Relaxed structures: R-3m RbTmO2(0001) on I41/amd ScVO4(100)

4 cells of RbTmO2(0001) on 1 of ScVO4(100), with [1-100] along [001]; the film is strained by +3.8% and −0.5% in the plane and −1.0% along its normal. The learned potential PET-MAD placed the film on the substrate, for up to three pairs of terminations. DFT then relaxed up to 6 Å on each side of the interface, with the rest of the substrate held and the rest of the film rigid, and the same atoms of each slab alone.

The interface (72 O, 12 Rb, 12 Sc, 12 Tm and 12 V atoms), relaxed in r2SCAN+rVV10:
120
Lattice="6.1175 0 0 0 6.7749 0 0 0 56" pbc="T T F"
O 4.899 3.384 7.597
O 5.814 6.774 7.6
O 3.472 1.291 8.7
O 1.122 2.09 8.697
V 6.099 3.385 8.745
O 1.123 4.68 8.694
O 3.473 5.478 8.696
V 4.614 6.772 8.748
Sc 3.128 3.385 8.92
Sc 1.468 6.772 8.918
O 5.047 3.386 10.128
O 5.665 6.769 10.13
O 2.638 3.387 10.915
O 1.953 6.771 10.916
V 3.06 0 12.219
O 4.147 1.305 12.217
O 0.444 2.082 12.218
V 1.531 3.386 12.218
Sc 4.611 3.388 12.192
O 0.441 4.69 12.219
O 4.147 5.47 12.222
Sc 6.102 6.774 12.193
O 1.966 0 13.515
O 2.622 3.387 13.515
O 5.681 0 14.285
O 5.025 3.387 14.285
Sc 1.529 0 15.594
V 4.588 0 15.594
O 3.495 1.309 15.594
O 1.093 2.079 15.594
V 0 3.387 15.594
Sc 3.059 3.387 15.594
O 1.093 4.696 15.594
O 3.495 5.466 15.594
O 5.681 0 16.903
O 5.025 3.387 16.903
O 1.966 0 17.673
O 2.622 3.387 17.673
Sc 0 0 18.982
V 3.059 0 18.982
O 4.152 1.309 18.982
O 0.436 2.079 18.982
V 1.529 3.387 18.982
Sc 4.588 3.387 18.982
O 0.436 4.696 18.982
O 4.152 5.466 18.982
O 1.966 0 20.29
O 2.622 3.387 20.29
O 5.681 0 21.06
O 5.025 3.387 21.06
Sc 1.545 0.001 22.353
V 4.584 0.001 22.356
O 3.495 1.309 22.369
O 1.089 2.081 22.372
Sc 3.036 3.389 22.355
V 6.116 3.389 22.359
O 1.089 4.696 22.372
O 3.495 5.469 22.37
O 5.702 0.002 23.669
O 4.996 3.389 23.672
O 1.989 0.003 24.471
O 2.588 3.391 24.473
Sc 0.043 0.004 25.632
Sc 4.529 3.391 25.635
V 3.027 0.004 25.84
V 1.545 3.391 25.839
O 4.168 1.301 25.892
O 0.402 2.095 25.898
O 0.402 4.688 25.897
O 4.168 5.482 25.893
O 1.84 0.005 27.035
O 2.72 3.392 27.04
Rb 2.124 1.706 29.466
Rb 2.12 5.089 29.466
O 3.184 0.013 31.409
O 3.184 3.4 31.416
O 0.237 1.708 31.485
O 0.237 5.093 31.485
Tm 4.302 1.707 32.424
Tm 4.302 5.094 32.423
Tm 1.211 0.013 32.546
Tm 1.211 3.4 32.549
O 5.268 0.013 33.596
O 2.254 1.706 33.649
O 5.268 3.4 33.597
O 2.254 5.095 33.65
Rb 3.276 0.013 35.697
Rb 0.217 1.707 35.697
Rb 3.276 3.401 35.697
Rb 0.217 5.094 35.697
O 1.229 0.013 37.794
O 4.288 1.707 37.794
O 1.229 3.401 37.794
O 4.288 5.095 37.794
Tm 5.316 0.013 38.895
Tm 2.257 1.707 38.895
Tm 5.316 3.401 38.895
Tm 2.257 5.094 38.895
O 3.284 0.013 39.997
O 0.226 1.707 39.997
O 3.284 3.401 39.997
O 0.226 5.094 39.997
Rb 1.237 0.013 42.093
Rb 4.296 1.707 42.093
Rb 1.237 3.401 42.093
Rb 4.296 5.094 42.093
O 2.252 1.705 44.14
O 2.252 5.093 44.14
O 5.376 0.012 44.191
O 5.376 3.399 44.191
Tm 3.32 0.011 45.26
Tm 3.32 3.399 45.26
Tm 0.229 1.705 45.417
Tm 0.229 5.093 45.417
O 4.285 1.705 46.402
O 4.285 5.093 46.402
O 1.354 0.012 46.504
O 1.354 3.399 46.504
Rb 2.455 1.706 48.338
Rb 2.455 5.094 48.338

The strained slab of R-3m RbTmO2(0001) alone (24 O, 12 Rb and 12 Tm atoms), relaxed in r2SCAN+rVV10:
48
Lattice="6.1175 0 0 0 6.7749 0 0 0 32" pbc="T T F"
Rb 2.074 1.708 6.695
Rb 2.074 5.096 6.695
O 3.163 0.016 8.459
O 3.163 3.403 8.459
O 0.235 1.71 8.562
O 0.235 5.097 8.562
Tm 4.295 1.71 9.525
Tm 4.295 5.097 9.525
Tm 1.192 0.016 9.672
Tm 1.192 3.403 9.672
O 5.253 0.016 10.677
O 2.256 1.71 10.733
O 5.253 3.403 10.677
O 2.256 5.097 10.733
Rb 3.273 0.015 12.803
Rb 0.214 1.709 12.803
Rb 3.273 3.403 12.803
Rb 0.214 5.097 12.803
O 1.226 0.016 14.9
O 4.284 1.709 14.9
O 1.226 3.403 14.9
O 4.284 5.097 14.9
Tm 5.312 0.016 16.001
Tm 2.253 1.709 16.001
Tm 5.312 3.403 16.001
Tm 2.253 5.097 16.001
O 3.281 0.015 17.103
O 0.222 1.709 17.103
O 3.281 3.403 17.103
O 0.222 5.097 17.103
Rb 1.234 0.015 19.199
Rb 4.292 1.709 19.199
Rb 1.234 3.403 19.199
Rb 4.292 5.097 19.199
O 2.248 1.708 21.246
O 2.248 5.095 21.246
O 5.373 0.014 21.297
O 5.373 3.402 21.297
Tm 3.317 0.014 22.367
Tm 3.317 3.401 22.367
Tm 0.226 1.708 22.523
Tm 0.226 5.095 22.523
O 4.282 1.708 23.508
O 4.282 5.095 23.508
O 1.351 0.014 23.61
O 1.351 3.402 23.61
Rb 2.451 1.709 25.444
Rb 2.451 5.096 25.444
